Relaxed structures from a DFT study of Pt on Zr's site in ZrO2 (P21/c)

They can include metastable forms and reference structures, such as a clean host or a free molecule. Learned potentials proposed many of the starting structures, and made any amorphous part.

A periodic cell (O96PtZr47, charge +1, net moment 1 μB), relaxed in r2SCAN:
144
Lattice="-4.2817 -10.4501 -5.2588 4.2817 -10.4501 5.2588 -11.1779 5.2251 5.2588" pbc="T T T"
Zr -3.386 -10.297 -3.742
O -4.952 -9.105 -2.768
O -4.474 -6.558 -2.51
O -4.499 -11.778 -2.44
O -2.59 -4.278 -1.854
O -2.621 -14.811 -1.808
O -7.779 -9.563 -1.83
O -2.63 -9.585 -1.811
Zr -6.064 -10.663 -1.507
Zr -6.053 -5.452 -1.521
Zr -3.814 -13.292 -1.086
Zr -8.964 -8.057 -1.102
Zr -3.811 -8.067 -1.119
O -2.097 -17.424 -0.811
O -7.254 -12.171 -0.798
O -2.084 -12.204 -0.812
O -12.392 -6.957 -0.802
O -7.24 -6.957 -0.806
O -2.102 -6.934 -0.814
O -0.25 -19.826 -0.189
O -5.394 -14.414 -0.106
O -0.231 -14.432 -0.115
O -10.529 -9.181 -0.121
O -5.385 -9.175 -0.121
O -0.269 -9.176 -0.125
O -10.557 -3.962 -0.115
O -0.247 -3.98 -0.109
O -5.367 -3.932 -0.143
O -4.92 -11.723 0.146
O -10.059 -6.496 0.114
O -4.915 -6.474 0.121
O -3.021 -3.445 0.723
O -3.062 -13.946 0.826
O -8.204 -8.728 0.81
O -3.067 -8.702 0.813
O -13.417 -3.498 0.814
O -8.211 -3.496 0.807
Zr -1.355 -18.09 1.107
Zr -6.489 -12.845 1.112
Zr -1.345 -12.848 1.098
Zr -11.626 -7.636 1.101
Zr -6.482 -7.61 1.11
Zr -1.357 -7.593 1.1
Zr -11.666 -2.4 1.099
Zr -6.49 -2.387 1.097
Zr -1.271 -2.366 1.143
Zr -4.255 -15.458 1.541
Zr 0.894 -15.47 1.518
Zr -9.395 -10.241 1.52
Zr -4.253 -10.226 1.527
Zr 0.811 -10.207 1.471
Zr -9.406 -5.009 1.525
Zr -4.235 -4.963 1.499
Zr 0.904 -5.008 1.528
Zr -4.248 0.214 1.524
O -2.525 -16.574 1.822
O -7.682 -11.345 1.829
O -2.509 -11.315 1.81
O -12.798 -6.11 1.825
O -7.68 -6.109 1.825
O -2.525 -6.069 1.804
O -7.68 -0.878 1.811
O -2.518 -0.879 1.807
O -5.832 -14.336 2.519
O -0.664 -14.318 2.517
O -10.974 -9.137 2.512
O -5.827 -9.105 2.517
O -0.66 -9.088 2.518
O -10.985 -3.883 2.51
O -5.824 -3.875 2.497
O -0.655 -3.863 2.524
O -5.83 1.344 2.51
O -5.365 -17.016 2.744
O -10.508 -11.854 2.729
O -0.182 -11.77 2.741
O -10.486 -6.587 2.745
O -10.517 -1.337 2.746
O -5.351 -1.338 2.734
O -5.349 -11.795 2.759
O -5.343 -6.553 2.757
O -0.218 -6.55 2.753
O -8.667 -14.787 3.408
O -3.497 -14.8 3.442
O -8.649 -9.58 3.439
O -3.495 -9.563 3.439
O 1.652 -9.522 3.41
O -8.652 -4.342 3.435
O -3.481 -4.299 3.4
O -8.651 0.883 3.438
Zr -6.931 -15.901 3.739
Zr -12.073 -10.692 3.724
Zr -6.932 -10.69 3.742
Zr -1.781 -10.665 3.737
Zr -12.086 -5.457 3.716
Zr -6.93 -5.447 3.733
Zr -1.788 -5.427 3.732
Zr -12.074 -0.217 3.735
Zr -6.933 -0.202 3.725
Zr 0.463 -13.271 4.119
Zr -9.838 -8.074 4.146
Zr -9.855 -2.834 4.141
Zr -4.695 -2.819 4.149
Zr -9.864 -13.33 4.172
Zr -4.693 -13.286 4.161
Zr -4.691 -8.056 4.152
Zr 0.431 -8.002 4.183
Zr -9.858 2.415 4.208
O -2.958 -12.182 4.442
O 2.34 -12.005 4.379
O -2.969 -6.94 4.447
O -8.132 -1.73 4.441
O -8.136 -12.201 4.452
O -8.12 -6.953 4.466
O -6.272 -9.186 5.149
O -1.125 -9.176 5.141
O -6.26 -3.961 5.141
O -10.955 -11.77 5.374
O -5.799 -11.728 5.383
O -0.611 -11.713 5.357
O -10.942 -6.495 5.368
O -5.791 -6.514 5.416
O -0.632 -6.499 5.38
O -10.94 -1.281 5.379
O -5.799 -1.268 5.363
O -10.777 3.753 5.596
O -9.083 -8.728 6.056
O -3.935 -8.721 6.061
O 1.203 -8.716 6.058
O -9.103 -3.519 6.052
O -3.935 -3.508 6.057
O -9.029 1.661 6.059
Zr -7.392 -2.381 6.325
Zr -7.359 -7.663 6.357
Zr -2.217 -7.629 6.366
Zr -5.119 -10.23 6.794
Zr -5.111 -5.011 6.777
O -8.559 -11.326 7.076
O -8.607 -6.133 7.069
O -3.426 -6.125 7.084
O -8.568 -0.91 7.087
O -6.681 -9.071 7.781
O -6.82 -3.922 7.769
O -6.304 -6.478 8.107
Pt -7.9 -5.332 8.729

A periodic cell (O96PtZr47), relaxed in r2SCAN:
144
Lattice="-4.2817 -10.4501 -5.2588 4.2817 -10.4501 5.2588 -11.1779 5.2251 5.2588" pbc="T T T"
Zr -3.387 -10.294 -3.744
O -4.954 -9.106 -2.762
O -4.5 -11.773 -2.45
O -4.473 -6.565 -2.51
O -2.626 -14.811 -1.807
O -7.786 -9.565 -1.816
O -2.631 -9.589 -1.808
O -2.609 -4.329 -1.838
Zr -6.067 -10.668 -1.507
Zr -6.036 -5.433 -1.52
Zr -3.821 -13.288 -1.098
Zr -8.961 -8.053 -1.1
Zr -3.813 -8.07 -1.118
O -2.089 -17.433 -0.814
O -7.258 -12.176 -0.792
O -2.085 -12.205 -0.815
O -12.386 -6.967 -0.808
O -2.094 -6.956 -0.82
O -7.235 -6.95 -0.808
O -0.243 -19.81 -0.177
O -5.397 -14.409 -0.112
O -0.233 -14.431 -0.116
O -10.527 -9.183 -0.119
O -5.391 -9.175 -0.119
O -0.263 -9.182 -0.119
O -10.556 -3.964 -0.115
O -0.238 -3.99 -0.114
O -5.364 -3.929 -0.134
O -4.924 -11.723 0.143
O -10.058 -6.496 0.118
O -4.91 -6.476 0.12
O -3.068 -13.944 0.821
O -8.207 -8.72 0.817
O -3.074 -8.704 0.816
O -13.409 -3.497 0.817
O -8.213 -3.499 0.808
O -3.028 -3.454 0.753
Zr -1.353 -18.092 1.107
Zr -1.344 -12.851 1.105
Zr -6.494 -12.848 1.113
Zr -11.632 -7.636 1.101
Zr -6.481 -7.609 1.107
Zr -1.356 -7.599 1.101
Zr -11.664 -2.401 1.099
Zr -6.483 -2.393 1.092
Zr -1.294 -2.338 1.096
Zr -4.25 -15.46 1.535
Zr 0.893 -15.47 1.525
Zr -9.4 -10.238 1.524
Zr -4.257 -10.228 1.53
Zr 0.824 -10.208 1.5
Zr -9.407 -5.01 1.528
Zr -4.239 -4.964 1.499
Zr 0.896 -5.002 1.526
Zr -4.25 0.216 1.525
O -2.515 -16.56 1.817
O -7.682 -11.338 1.828
O -2.524 -11.324 1.812
O -12.793 -6.105 1.823
O -7.68 -6.109 1.826
O -2.524 -6.073 1.801
O -7.678 -0.879 1.81
O -2.529 -0.872 1.834
O -5.829 -14.338 2.517
O -0.658 -14.319 2.511
O -10.975 -9.13 2.515
O -5.831 -9.105 2.518
O -0.691 -9.092 2.51
O -10.984 -3.885 2.514
O -5.827 -3.878 2.502
O -0.66 -3.86 2.514
O -5.831 1.345 2.511
O -5.359 -17.017 2.746
O -10.505 -11.835 2.736
O -0.204 -11.777 2.735
O -10.511 -1.344 2.746
O -5.352 -1.342 2.74
O -5.355 -11.798 2.759
O -10.485 -6.585 2.752
O -5.346 -6.558 2.755
O -0.214 -6.559 2.75
O -8.661 -14.791 3.418
O -3.494 -14.799 3.442
O -8.651 -9.579 3.446
O -3.503 -9.57 3.444
O 1.58 -9.569 3.445
O -8.651 -4.346 3.438
O -3.489 -4.313 3.413
O -8.652 0.882 3.437
Zr -6.932 -15.905 3.737
Zr -12.078 -10.693 3.728
Zr -6.935 -10.689 3.745
Zr -1.78 -10.67 3.739
Zr -12.085 -5.458 3.724
Zr -6.93 -5.45 3.736
Zr -1.78 -5.429 3.728
Zr -12.075 -0.223 3.735
Zr -6.935 -0.204 3.725
Zr 0.536 -13.23 4.131
Zr -9.853 -2.837 4.149
Zr -9.871 -13.333 4.172
Zr -4.693 -13.289 4.161
Zr -9.839 -8.07 4.155
Zr -4.691 -8.058 4.154
Zr 0.443 -8.033 4.173
Zr -4.696 -2.826 4.154
Zr -9.869 2.419 4.197
O -8.132 -12.203 4.449
O -2.968 -12.182 4.443
O 2.287 -12.07 4.403
O -2.967 -6.946 4.441
O -8.13 -1.731 4.441
O -8.118 -6.957 4.469
O -1.13 -9.175 5.142
O -6.263 -3.965 5.141
O -6.271 -9.188 5.15
O -10.952 -11.767 5.377
O -5.797 -11.729 5.383
O -0.629 -11.709 5.366
O -10.942 -6.497 5.376
O -5.789 -6.514 5.409
O -0.635 -6.492 5.38
O -10.94 -1.286 5.38
O -5.799 -1.268 5.369
O -10.766 3.761 5.584
O -9.087 -8.723 6.07
O -3.936 -8.717 6.064
O 1.193 -8.699 6.082
O -9.1 -3.516 6.059
O -3.942 -3.502 6.068
O -9.03 1.664 6.063
Zr -7.39 -2.379 6.337
Zr -7.357 -7.654 6.374
Zr -2.212 -7.625 6.362
Zr -5.117 -10.232 6.795
Zr -5.123 -5.016 6.786
O -8.552 -11.328 7.069
O -8.598 -6.132 7.072
O -3.418 -6.119 7.08
O -8.568 -0.904 7.088
O -6.687 -9.086 7.779
O -6.793 -3.894 7.764
O -6.274 -6.496 8.085
Pt -7.887 -5.323 8.726

A periodic cell (O96PtZr47, charge -2), relaxed in r2SCAN:
144
Lattice="-4.2817 -10.4501 -5.2588 4.2817 -10.4501 5.2588 -11.1779 5.2251 5.2588" pbc="T T T"
Zr -3.381 -10.203 -3.722
O -4.98 -9.113 -2.732
O -4.503 -11.781 -2.516
O -4.491 -6.59 -2.517
O -2.65 -14.79 -1.806
O -7.8 -9.587 -1.789
O -2.638 -9.579 -1.809
O -2.693 -4.45 -1.783
Zr -6.068 -10.683 -1.518
Zr -6.059 -5.447 -1.532
Zr -3.831 -13.268 -1.109
Zr -8.98 -8.057 -1.098
Zr -3.819 -8.059 -1.092
O -2.087 -17.419 -0.823
O -7.252 -12.192 -0.795
O -2.099 -12.175 -0.819
O -12.368 -6.984 -0.837
O -7.23 -6.983 -0.834
O -2.073 -7.005 -0.819
O -0.184 -19.479 -0.078
O -5.396 -14.404 -0.125
O -0.258 -14.388 -0.119
O -10.552 -9.184 -0.108
O -5.398 -9.186 -0.103
O -0.231 -9.188 -0.106
O -10.532 -3.96 -0.113
O -5.422 -3.974 -0.112
O -0.246 -3.968 -0.115
O -4.923 -11.718 0.12
O -10.058 -6.492 0.122
O -4.908 -6.501 0.104
O -3.081 -13.915 0.82
O -8.229 -8.691 0.836
O -3.068 -8.714 0.831
O -13.343 -3.495 0.812
O -8.23 -3.459 0.842
O -3.092 -3.502 0.819
Zr -1.335 -18.052 1.113
Zr -6.517 -12.853 1.105
Zr -1.331 -12.834 1.093
Zr -11.665 -7.609 1.096
Zr -6.491 -7.619 1.1
Zr -1.311 -7.641 1.113
Zr -11.641 -2.396 1.103
Zr -6.488 -2.387 1.107
Zr -1.377 -2.396 1.075
Zr 0.908 -15.453 1.516
Zr -4.258 -15.444 1.522
Zr -9.42 -10.224 1.537
Zr -4.255 -10.235 1.536
Zr -9.41 -5.004 1.53
Zr -4.258 -5.021 1.524
Zr 0.903 -4.984 1.516
Zr -4.262 0.223 1.541
Zr 1.021 -10.278 1.579
O -2.516 -16.504 1.798
O -7.677 -11.312 1.811
O -2.521 -11.317 1.812
O -12.829 -6.085 1.817
O -7.656 -6.062 1.772
O -2.514 -6.105 1.801
O -7.674 -0.854 1.799
O -2.616 -0.954 1.885
O -5.816 -14.321 2.516
O -0.691 -14.339 2.504
O -10.985 -9.073 2.519
O -5.831 -9.104 2.516
O -0.663 -9.098 2.542
O -10.985 -3.88 2.52
O -5.826 -3.884 2.507
O -0.689 -3.866 2.503
O -5.839 1.349 2.525
O -5.322 -17.023 2.749
O -0.199 -11.817 2.735
O -10.498 -6.553 2.747
O -5.34 -6.579 2.713
O -0.19 -6.565 2.746
O -5.351 -11.79 2.754
O -10.501 -11.717 2.764
O -10.5 -1.356 2.753
O -5.373 -1.347 2.752
O -3.504 -4.362 3.439
O -8.673 0.876 3.446
O -8.623 -14.812 3.457
O -3.51 -14.807 3.463
O -8.67 -9.601 3.459
O -3.503 -9.589 3.454
O -8.677 -4.381 3.479
O 1.577 -9.687 3.59
Zr -6.922 -15.9 3.723
Zr -12.084 -10.653 3.743
Zr -6.928 -10.667 3.74
Zr -1.751 -10.661 3.727
Zr -6.925 -5.454 3.726
Zr -12.064 -5.438 3.746
Zr -1.769 -5.449 3.723
Zr -12.084 -0.225 3.739
Zr -6.944 -0.216 3.734
Zr -9.833 -13.289 4.105
Zr 0.445 -13.313 4.14
Zr -9.885 2.437 4.097
Zr -4.686 -13.273 4.162
Zr -4.693 -8.053 4.154
Zr 0.463 -8.067 4.172
Zr -9.828 -8.046 4.16
Zr -4.696 -2.85 4.168
Zr -9.844 -2.833 4.175
O 2.233 -12.407 4.316
O -8.055 -7.048 4.341
O -8.09 -12.196 4.433
O -2.946 -12.195 4.437
O -2.946 -6.979 4.423
O -8.108 -1.75 4.42
Pt 3.087 -10.641 4.528
O -6.25 -9.192 5.144
O -6.281 -3.955 5.117
O -1.127 -9.188 5.159
O -5.771 -6.476 5.296
O -10.939 -11.683 5.376
O -5.777 -11.718 5.382
O -0.621 -11.725 5.37
O -10.941 -6.494 5.37
O -0.633 -6.485 5.374
O -10.939 -1.266 5.378
O -5.781 -1.262 5.38
O -10.872 3.948 5.395
O -9.102 -8.709 6.087
O -3.942 -8.697 6.079
O 1.175 -8.66 6.141
O -3.933 -3.498 6.063
O -9.119 -3.413 6.135
O -9.108 1.768 6.08
Zr -7.335 -7.585 6.376
Zr -2.215 -7.604 6.365
Zr -7.349 -2.381 6.379
Zr -5.135 -10.22 6.793
O -8.498 -6.063 6.815
Zr -5.186 -5.032 6.82
O -3.337 -6.055 7.043
O -8.545 -11.332 7.064
O -8.534 -0.828 7.065
O -6.552 -3.736 7.698
O -6.751 -9.152 7.779
O -5.999 -6.708 7.835
